Relaxed surfaces of Si2Mg2NaK3O8 (Pca21)

Miller indices refer to the conventional cell with roughly a = 10.8 Å, b = 5.4 Å, c = 15.2 Å. A slab's termination, or an adsorbate's site, needn't be the most stable one. Unless it was free, the lattice is the bulk crystal's, which may come from another functional.

A (101) slab (24 K, 16 Mg, 8 Na, 64 O and 16 Si atoms), relaxed in r2SCAN+rVV10 with the first 68 atoms held:
128
Lattice="5.3685 0 0 0 18.6384 0 0 0 33.3665" pbc="T T F"
K 0.085 8.506 12.167
K 3.002 3.737 12.279
K 2.366 13.159 12.426
K 0.085 17.961 12.36
Mg 0.207 2.246 13.202
O 0.375 4.142 13.311
Mg 2.739 6.883 13.321
O 1.874 1.288 13.379
O 3.154 8.81 13.388
Mg 5.162 11.788 13.518
O 0.888 15.716 13.508
Mg 2.739 16.327 13.499
O 1.064 10.375 13.722
O 0.888 6.669 13.894
Si 2.513 9.985 14.345
O 3.822 14.865 14.257
Si 0.067 5.337 14.38
O 3.822 5.677 14.443
O 3.495 11.298 14.36
O 4.305 1.578 14.463
O 0.575 13.257 14.535
Si 2.855 0.86 14.621
Si 0.067 14.81 14.597
O 3.019 17.871 14.645
K 5.103 8.553 15.419
Na 2.658 3.846 15.648
Na 2.658 13.114 15.574
K 0.266 18.004 15.606
O 0.575 4.872 15.863
O 2.35 9.414 15.869
O 2.214 1.365 16.049
O 0.375 15.414 16.083
K 5.284 11.596 16.554
K 5.284 2.412 16.747
K 2.366 6.826 16.666
K 3.002 16.248 16.813
Mg 5.162 5.335 17.589
O 4.993 7.232 17.698
Mg 2.629 9.972 17.708
O 3.495 4.377 17.766
O 2.214 11.899 17.775
O 4.48 0.167 17.895
Mg 2.629 0.778 17.886
Mg 0.207 14.877 17.905
O 4.305 13.464 18.109
O 4.48 9.758 18.281
O 1.546 17.954 18.644
Si 2.855 13.074 18.732
O 1.874 14.388 18.747
Si 5.302 8.427 18.767
O 1.546 8.766 18.83
O 1.064 4.667 18.85
O 4.794 16.346 18.922
O 2.35 2.322 19.032
Si 2.513 3.949 19.008
Si 5.302 17.899 18.984
K 0.266 11.643 19.806
K 5.103 2.455 19.993
Na 2.711 6.935 20.035
Na 2.711 16.203 19.961
O 4.794 7.962 20.25
O 3.019 12.503 20.256
O 3.154 4.454 20.436
O 4.993 18.503 20.47
K 0.085 14.685 20.941
K 0.085 5.501 21.134
K 3.002 9.915 21.053
K 2.366 0.699 21.2
K 5.286 5.423 7.731
O 5.151 1.204 8.835
O 2.257 5.629 8.906
Mg 5.197 17.974 8.992
O 4.571 12.72 9.107
O 3.684 16.902 9.075
Mg 0.154 8.709 9.23
Mg 2.743 3.822 9.274
O 4.345 7.242 9.256
Mg 2.772 13.223 9.357
O 4.593 3.697 9.513
Si 2.863 6.863 9.834
O 1.859 8.146 9.785
Si 5.366 2.306 9.979
O 1.598 11.878 10.029
O 4.888 10.218 10.082
O 1.216 17.3 10.054
O 1.581 2.705 10.205
Si 5.336 11.801 10.198
O 2.39 14.865 10.204
Si 2.62 16.489 10.213
Na 2.747 10.087 10.883
K 5.193 14.974 10.938
Na 2.67 0.687 11.144
K 0.291 5.506 11.097
O 4.777 1.824 11.429
O 2.99 6.346 11.391
O 4.9 12.313 11.689
O 3.193 16.925 11.695
Mg 0.215 8.396 21.982
O 3.16 14.953 22.047
O 1.904 7.453 22.094
Mg 2.703 13.067 22.075
Mg 2.699 3.907 22.284
O 0.456 10.282 22.269
Mg 5.202 17.988 22.338
O 0.825 3.37 22.397
O 1.13 16.584 22.404
O 0.839 12.858 22.724
O 3.757 2.416 23.036
Si 2.535 16.089 23.069
O 3.551 17.381 23.102
O 4.33 7.658 23.228
O 3.75 11.773 23.176
O 0.567 0.878 23.308
Si 0.017 11.54 23.259
Si 2.815 7.073 23.417
Si 0.004 2.406 23.465
O 2.914 5.429 23.537
Na 2.314 9.982 23.953
Na 2.64 0.489 24.09
K 0.264 5.533 24.322
K 5.134 15.184 24.255
O 2.37 15.431 24.54
O 2.144 7.768 24.732
O 0.479 11.17 24.78
O 0.176 3.005 24.968
K 2.327 12.982 25.192
K 2.888 3.477 25.39
K 5.154 8.764 25.425

A (100) slab (12 K, 8 Mg, 4 Na, 32 O and 8 Si atoms), relaxed in r2SCAN+rVV10 with the first 24 atoms held:
64
Lattice="5.3685 0 0 0 15.2393 0 0 0 27.9151" pbc="T T F"
O 1.064 14.961 11.728
O 3.495 7.729 11.875
O 2.35 5.319 12.023
O 4.993 2.482 12.262
O 3.154 13.874 12.902
O 0.575 9.229 13.145
O 0.888 11.831 13.721
Si 5.302 2.843 13.825
Mg 2.629 4.717 13.849
K 5.284 6.709 13.84
O 3.822 10.705 13.844
Na 2.658 8.514 13.913
Na 2.711 0.894 14.003
O 1.546 3.085 14.071
Si 0.067 10.463 14.09
Mg 2.739 12.336 14.066
K 0.085 14.328 14.075
O 4.48 4.212 14.194
O 4.794 1.609 14.77
O 2.214 6.254 15.013
O 0.375 10.102 15.653
O 3.019 12.939 15.892
O 1.874 0.109 16.04
O 4.305 7.341 16.187
Na 2.793 9.479 7.296
O 4.971 9.311 7.578
O 4.526 11.884 8.371
K 0.008 7.007 8.482
O 1.592 10.81 8.54
Si 5.345 10.488 8.619
Mg 2.759 12.24 8.828
O 3.217 6.18 9.669
O 5.026 10.047 10.187
O 2.427 12.999 10.515
O 3.38 0.272 10.752
O 1.044 7.284 10.869
Si 2.536 6.654 11.052
K 5.069 5.012 11.207
K 2.379 10.18 11.181
K 5.178 12.486 11.16
K 2.36 2.782 11.29
Mg 4.998 0.802 11.429
Mg 5.155 8.607 11.427
Si 2.523 14.312 11.448
Mg 0.213 0.988 16.488
Si 2.845 6.692 16.467
Mg 0.371 8.422 16.486
K 3.009 10.402 16.625
K 2.989 2.561 16.734
K 0.299 12.632 16.708
K 0.19 4.867 16.755
Si 2.833 14.274 16.863
O 4.325 14.904 17.046
O 1.989 7.892 17.163
O 2.941 5.379 17.4
O 0.343 2.427 17.728
O 2.151 13.799 18.246
Mg 2.609 4.62 19.087
Si 0.023 2.868 19.296
O 3.776 3.191 19.375
K 5.361 14.627 19.433
O 0.843 4.264 19.544
O 0.398 1.692 20.337
Na 2.575 1.86 20.619

A (101) slab (24 K, 16 Mg, 8 Na, 64 O and 16 Si atoms), relaxed in r2SCAN+rVV10 with the first 67 atoms held:
128
Lattice="5.3685 0 0 0 18.6384 0 0 0 33.042" pbc="T T F"
K 2.366 0.648 12.021
K 5.284 14.872 12.101
K 3.002 10.07 12.167
Mg 5.162 17.796 12.943
O 4.993 1.053 13.052
Mg 2.629 3.794 13.063
O 2.214 5.721 13.129
O 3.495 16.837 13.12
O 4.48 12.627 13.249
Mg 2.629 13.238 13.24
Mg 0.207 8.699 13.259
O 4.305 7.286 13.463
O 4.48 3.58 13.635
O 1.546 11.776 13.998
Si 5.302 2.248 14.121
Si 2.855 6.896 14.086
O 1.874 8.209 14.102
O 1.546 2.588 14.184
O 1.064 17.127 14.205
O 4.794 10.167 14.277
Si 5.302 11.721 14.339
O 2.35 14.782 14.386
Si 2.513 16.409 14.362
K 0.266 5.464 15.161
Na 2.711 10.025 15.315
K 5.103 14.915 15.348
Na 2.711 0.757 15.389
O 4.794 1.783 15.605
O 3.019 6.325 15.61
O 4.993 12.325 15.824
O 3.154 16.914 15.791
K 0.085 8.506 16.295
K 3.002 3.737 16.408
K 0.085 17.961 16.488
K 2.366 13.159 16.554
Mg 0.207 2.246 17.33
O 0.375 4.142 17.439
Mg 2.739 6.883 17.45
O 1.874 1.288 17.507
O 3.154 8.81 17.516
Mg 5.162 11.788 17.646
O 0.888 15.716 17.636
Mg 2.739 16.327 17.627
O 1.064 10.375 17.85
O 0.888 6.669 18.022
O 3.822 14.865 18.385
Si 0.067 5.337 18.508
Si 2.513 9.985 18.473
O 3.495 11.298 18.489
O 4.305 1.578 18.592
O 3.822 5.677 18.571
Si 2.855 0.86 18.749
O 0.575 13.257 18.664
Si 0.067 14.81 18.726
O 3.019 17.871 18.773
K 5.103 8.553 19.548
Na 2.658 13.114 19.702
K 0.266 18.004 19.735
Na 2.658 3.846 19.776
O 0.575 4.872 19.992
O 2.35 9.414 19.997
O 2.214 1.365 20.178
O 0.375 15.414 20.211
K 5.284 11.596 20.682
K 2.366 6.826 20.794
K 5.284 2.412 20.875
K 3.002 16.248 20.941
K 2.334 7.092 7.923
O 0.903 9.365 8.729
O 0.42 16.601 8.695
O 3.302 2.67 8.838
O 1.637 13.534 8.822
Mg 0.221 14.762 8.752
Mg 2.837 0.82 8.864
O 1.023 4.07 8.974
Mg 5.073 5.313 9.048
Mg 2.586 10.131 9.135
O 1.083 0.464 9.373
Si 2.472 3.8 9.637
O 3.3 5.249 9.595
O 3.775 8.693 9.608
O 0.431 6.956 9.671
O 4.136 14.097 9.749
Si 0.174 17.802 9.742
Si 0.031 8.544 9.841
O 3.967 18.281 9.836
Si 2.741 13.305 9.973
O 3.009 11.673 10.074
K 5.163 2.248 10.658
K 0.175 11.882 10.766
Na 2.745 16.364 10.761
Na 2.512 6.913 11.017
O 2.305 3.371 11.208
O 0.611 17.292 11.246
O 0.471 9.039 11.34
O 2.158 13.78 11.431
K 5.253 5.374 11.977
O 3.62 4.279 21.829
Mg 5.223 5.364 21.753
Mg 2.595 9.987 21.827
O 4.801 7.245 21.972
O 2.102 11.873 21.96
Mg 0.104 14.874 22.025
Mg 2.527 0.98 22.061
O 4.101 13.533 22.131
O 1.37 18.045 22.23
O 4.441 9.809 22.482
O 4.266 0.351 22.719
O 1.365 5.149 22.942
O 1.508 8.742 22.929
Si 2.745 13.069 22.921
Si 5.247 8.463 22.994
O 1.654 14.299 23.023
O 4.697 16.408 22.972
O 2.025 2.545 23.097
Si 2.606 4.076 23.121
Si 0.039 17.88 23.167
Na 2.921 6.849 23.682
K 0.156 11.858 23.878
Na 2.748 17.467 23.984
K 5.084 2.169 24.447
O 3.028 12.46 24.405
O 3.399 4.508 24.477
O 4.769 8.087 24.509
O 0.499 17.983 24.723
K 2.947 9.907 24.918
K 0.319 15.324 25.089
K 0.178 5.68 25.186

A (012) slab (36 K, 24 Mg, 12 Na, 96 O and 24 Si atoms), relaxed in r2SCAN+rVV10 with the first 68 atoms held:
192
Lattice="10.731 0 0 0 18.6419 0 0 0 28.6242" pbc="T T F"
K 8.138 5.715 12.067
K 7.959 15.036 12.067
K 5.483 0.793 12.169
K 10.613 10.114 12.169
K 0.118 0.696 12.307
K 5.248 10.017 12.307
K 2.772 5.349 12.587
K 2.593 14.669 12.587
O 7.595 8.936 12.743
O 8.502 18.257 12.743
O 5.129 3.298 12.95
O 0.236 12.619 12.95
K 8.163 2.397 13.077
O 10.617 4.598 13.061
K 7.934 11.718 13.077
O 5.479 13.919 13.061
O 3.283 8.153 13.182
O 2.082 17.474 13.182
Na 5.321 7.029 13.414
Na 10.686 7.059 13.371
Na 0.045 16.35 13.414
Na 5.41 16.38 13.371
K 2.797 2.091 13.512
K 2.568 11.412 13.512
Si 7.879 8.655 14.318
O 1.055 9.162 14.31
Si 8.217 17.976 14.318
O 4.31 18.483 14.31
O 10.495 2.274 14.402
Si 5.498 3.943 14.41
O 7.061 4.416 14.365
O 5.602 11.595 14.402
Si 10.598 13.264 14.41
O 9.036 13.737 14.365
Si 0.133 3.866 14.518
O 8.649 7.219 14.507
Si 5.233 13.187 14.518
O 7.448 16.54 14.507
Si 2.514 8.458 14.598
Si 2.852 17.779 14.598
O 4.553 5.245 14.705
O 0.812 14.565 14.705
O 7.3 0.527 14.959
O 1.695 3.984 14.979
O 8.797 9.848 14.959
O 3.67 13.305 14.979
O 6.421 8.621 15.078
O 9.676 17.942 15.078
Mg 8.241 5.535 15.36
O 2.229 7.069 15.392
Mg 7.855 14.856 15.36
O 3.136 16.39 15.392
O 1.934 0.142 15.506
Mg 5.474 0.859 15.534
O 3.431 9.463 15.506
Mg 10.622 10.18 15.534
Mg 0.109 0.795 15.624
O 5.252 2.816 15.589
O 9.919 4.582 15.645
Mg 5.257 10.116 15.624
O 0.114 12.137 15.589
O 6.178 13.903 15.645
Mg 2.876 5.297 15.698
Mg 2.49 14.618 15.698
K 8.138 2.623 16.456
K 7.959 11.944 16.456
K 10.613 7.022 16.557
K 5.483 16.343 16.557
K 5.773 3.676 7.912
K 10.324 12.997 7.912
K 0.001 3.493 8.037
K 2.796 8.749 7.974
K 5.365 12.814 8.037
K 2.569 18.07 7.974
O 8.272 2.963 8.3
O 7.825 12.284 8.3
O 5.248 6.065 8.629
O 0.117 15.385 8.629
O 1.992 1.897 8.755
K 8.09 5.866 8.841
O 0.703 7.588 8.778
O 3.374 11.218 8.755
K 8.007 15.187 8.841
O 4.663 16.909 8.778
K 2.745 5.368 9.294
K 2.62 14.689 9.294
Na 5.417 0.346 9.359
Na 0.005 0.62 9.414
Na 10.68 9.667 9.359
Na 5.36 9.941 9.414
Si 8.145 2.566 9.864
O 4.213 3.066 9.878
O 10.565 5.298 9.91
Si 7.951 11.887 9.864
O 1.152 12.387 9.878
O 5.531 14.619 9.91
Si 5.32 6.973 9.97
O 6.644 7.933 9.963
Si 0.046 16.294 9.97
O 9.453 17.254 9.963
O 7.371 1.14 10.142
Si 2.82 2.212 10.13
Si 0.182 6.887 10.147
O 4.068 8.035 10.063
O 8.726 10.461 10.142
Si 2.545 11.533 10.13
Si 5.184 16.208 10.147
O 1.298 17.356 10.063
O 9.651 2.422 10.571
O 7.292 3.739 10.636
O 6.445 11.743 10.571
O 8.805 13.06 10.636
O 9.607 7.659 10.751
O 6.49 16.98 10.751
O 3.277 0.805 10.857
Mg 8.071 8.783 10.868
O 2.089 10.126 10.857
Mg 8.026 18.104 10.868
Mg 5.437 4.013 11.146
Mg 10.66 13.333 11.146
O 1.881 3.095 11.156
Mg 0.106 3.879 11.233
O 3.485 12.416 11.156
Mg 5.26 13.199 11.233
O 5.265 5.981 11.295
O 1.327 6.976 11.311
Mg 2.663 8.346 11.343
O 0.1 15.302 11.295
O 4.039 16.297 11.311
Mg 2.702 17.667 11.343
K 5.299 6.898 16.623
K 0.067 16.219 16.623
K 2.814 2.263 16.912
K 2.552 11.584 16.912
O 7.702 5.973 17.149
O 8.394 15.294 17.149
O 5.248 0.217 17.364
O 0.118 9.538 17.364
O 10.39 1.287 17.518
K 7.929 8.664 17.47
O 5.706 10.608 17.518
K 8.168 17.985 17.47
O 3.365 5.116 17.572
O 2 14.437 17.572
Na 0.061 3.933 17.924
Na 5.305 13.254 17.924
K 2.535 8.308 17.997
K 2.83 17.629 17.997
Na 5.295 3.807 18.063
Na 0.071 13.128 18.063
O 1.064 6.074 18.588
O 4.302 15.395 18.588
Si 7.894 5.529 18.707
Si 8.202 14.85 18.707
O 8.693 4.107 18.763
O 7.403 13.428 18.763
Si 5.521 0.796 18.878
O 7.046 1.392 18.926
Si 2.469 5.289 18.948
Si 10.576 10.117 18.878
O 9.05 10.712 18.926
Si 2.897 14.61 18.948
Si 0.061 0.622 18.991
O 5.611 8.323 18.955
Si 5.305 9.943 18.991
O 10.485 17.644 18.955
O 4.471 2 19.182
O 0.895 11.321 19.182
O 1.635 0.835 19.279
O 3.731 10.156 19.279
O 2 3.825 19.446
O 6.412 5.36 19.37
O 3.366 13.146 19.446
O 9.684 14.681 19.37
Mg 8.489 2.427 19.523
O 8.763 6.685 19.474
Mg 7.608 11.748 19.523
O 7.334 16.006 19.474
Mg 5.098 6.659 19.729
Mg 10.602 7.041 19.679
Mg 0.268 15.98 19.729
Mg 5.494 16.362 19.679
Mg 2.746 2.186 19.9
O 10.717 8.897 19.95
Mg 2.62 11.507 19.9
O 5.379 18.218 19.95
O 3.31 6.191 19.993
O 2.056 15.512 19.993
O 9.841 1.287 20.139
O 6.256 10.608 20.139
K 8.022 8.788 20.796
K 8.074 18.109 20.796

A (201) slab (36 K, 24 Mg, 12 Na, 96 O and 24 Si atoms), relaxed in r2SCAN+rVV10 with the first 94 atoms held:
192
Lattice="5.3685 0 0 0 32.3126 0 0 0 31.3686" pbc="T T F"
Si 2.855 7.12 12.09
Si 2.513 23.277 12.09
O 4.794 1.788 12.164
O 0.575 17.944 12.164
K 5.284 15.336 12.346
K 0.085 31.492 12.346
O 1.874 8.38 12.462
O 3.495 24.536 12.462
K 0.266 5.451 12.736
K 5.103 21.607 12.736
O 4.48 12.863 12.841
O 0.888 29.02 12.841
Mg 2.629 13.454 12.999
Mg 2.739 29.611 12.999
O 4.794 10.217 13.162
O 0.575 26.374 13.162
O 1.546 11.841 13.331
O 3.822 27.997 13.331
O 3.019 6.157 13.402
O 2.35 22.313 13.402
K 3.002 3.45 13.467
K 2.366 19.606 13.467
Si 5.302 11.695 13.644
Si 0.067 27.852 13.644
O 1.874 0.794 13.86
O 3.495 16.951 13.86
Mg 0.207 1.765 13.95
Mg 5.162 17.921 13.95
Na 2.711 9.798 14.123
Na 2.658 25.954 14.123
O 2.35 14.629 14.521
O 3.019 30.785 14.521
O 0.375 3.56 14.57
O 4.993 19.716 14.57
K 0.085 8.071 14.654
K 5.284 24.227 14.654
Si 2.855 0.045 14.939
Si 2.513 16.202 14.939
O 4.305 0.779 14.983
O 1.064 16.935 14.983
O 4.993 11.873 15.237
O 0.375 28.029 15.237
Mg 2.739 6.195 15.324
Mg 2.629 22.351 15.324
K 5.103 14.496 15.482
K 0.266 30.652 15.482
O 0.888 5.833 15.817
O 4.48 21.989 15.817
Si 0.067 4.42 15.923
O 3.154 8.031 15.911
Si 5.302 20.576 15.923
O 2.214 24.188 15.911
O 3.822 4.73 16.076
O 1.546 20.886 16.076
K 2.366 12.478 16.166
K 3.002 28.634 16.166
O 2.214 0.143 16.451
O 3.154 16.3 16.451
Na 2.658 2.64 16.738
O 1.064 9.447 16.658
Na 2.711 18.797 16.738
O 4.305 25.603 16.658
Mg 5.162 10.862 16.845
Mg 0.207 27.018 16.845
O 0.575 3.569 17.225
Si 2.513 8.902 17.151
O 4.794 19.726 17.225
Si 2.855 25.058 17.151
K 5.284 0.962 17.407
K 0.085 17.118 17.407
O 3.495 10.162 17.523
O 1.874 26.318 17.523
K 5.103 7.233 17.797
K 0.266 23.389 17.797
O 0.888 14.645 17.902
O 4.48 30.801 17.902
Mg 2.739 15.236 18.06
Mg 2.629 31.392 18.06
O 0.575 11.999 18.223
O 4.794 28.155 18.223
O 3.822 13.623 18.392
O 1.546 29.779 18.392
K 2.366 5.231 18.528
O 2.35 7.939 18.463
K 3.002 21.388 18.528
O 3.019 24.095 18.463
Si 0.067 13.477 18.705
Si 5.302 29.633 18.705
O 3.495 2.576 18.921
O 1.874 18.732 18.921
Mg 5.162 3.546 19.011
Mg 0.207 19.703 19.011
Na 2.658 11.58 19.184
Na 2.711 27.736 19.184
Na 2.468 8.947 7.294
Na 2.901 25.103 7.294
O 1.033 11.102 7.781
O 4.336 27.258 7.781
O 0.417 8.491 7.948
O 4.952 24.647 7.948
Mg 2.71 11.814 8.137
Mg 2.659 27.97 8.137
O 3.88 10.358 8.231
O 1.489 26.514 8.231
Si 0.084 9.972 8.497
Si 5.284 26.128 8.497
O 1.584 15.123 8.951
O 3.785 31.279 8.951
Mg 5.229 0.127 9.111
Mg 0.14 16.283 9.111
O 5.062 1.94 9.503
K 5.269 6.588 9.48
O 3.035 13.001 9.548
O 0.306 18.096 9.503
K 0.1 22.745 9.48
O 2.333 29.157 9.548
Si 2.716 14.551 9.945
Si 2.652 30.707 9.945
O 4.054 15.473 9.971
O 1.314 31.63 9.971
O 0.337 10.102 10.132
K 0.198 12.804 10.145
O 5.031 26.259 10.132
K 5.171 28.96 10.145
Mg 2.677 4.411 10.574
Mg 2.692 20.567 10.574
Si 5.314 2.7 10.892
O 4.497 4.125 10.875
O 2.197 6.216 10.88
Si 0.055 18.857 10.892
O 0.872 20.281 10.875
O 3.172 22.372 10.88
K 3.001 10.575 10.975
K 2.368 26.731 10.975
O 1.532 3.048 11.188
O 3.836 19.204 11.188
Na 2.655 0.911 11.442
Na 2.713 17.068 11.442
O 2.167 14.574 11.496
O 3.201 30.73 11.496
O 4.337 7.637 11.696
Mg 0.214 9.098 11.737
O 1.031 23.793 11.696
Mg 5.155 25.254 11.737
K 5.211 9.602 19.471
K 0.158 25.758 19.471
O 2.405 0.235 19.691
O 2.963 16.391 19.691
O 4.856 5.269 19.831
O 0.512 21.426 19.831
Si 2.548 1.844 20.053
O 1.059 2.529 20.06
Si 2.821 18.001 20.053
O 4.31 18.685 20.06
O 0.364 13.617 20.335
O 5.005 29.774 20.335
K 5.062 0.165 20.426
Mg 2.537 8.069 20.395
K 0.306 16.321 20.426
Mg 2.831 24.225 20.395
O 1.941 9.996 20.844
O 3.427 26.153 20.844
O 4.375 7.623 20.965
O 0.993 23.78 20.965
Si 5.233 6.225 21.12
O 1.483 6.564 21.137
Si 0.136 22.381 21.12
O 3.886 22.72 21.137
K 3.087 14.076 21.185
K 2.281 30.232 21.185
Na 2.987 4.452 21.296
Mg 0.512 11.99 21.343
Na 2.381 20.608 21.296
Mg 4.857 28.147 21.343
O 3.222 2.095 21.521
O 4.267 11.07 21.501
O 2.146 18.252 21.521
O 1.101 27.226 21.501
Si 2.819 10.628 22.133
Si 2.549 26.784 22.133
K 0.148 2.931 22.459
O 4.784 5.445 22.483
O 1.998 11.992 22.506
K 5.221 19.088 22.459
O 0.584 21.601 22.483
O 3.371 28.149 22.506
K 0.156 9.159 22.996
K 5.212 25.316 22.996
O 2.918 9.493 23.262
O 2.45 25.649 23.262
K 2.893 6.95 23.387
K 2.475 23.107 23.387
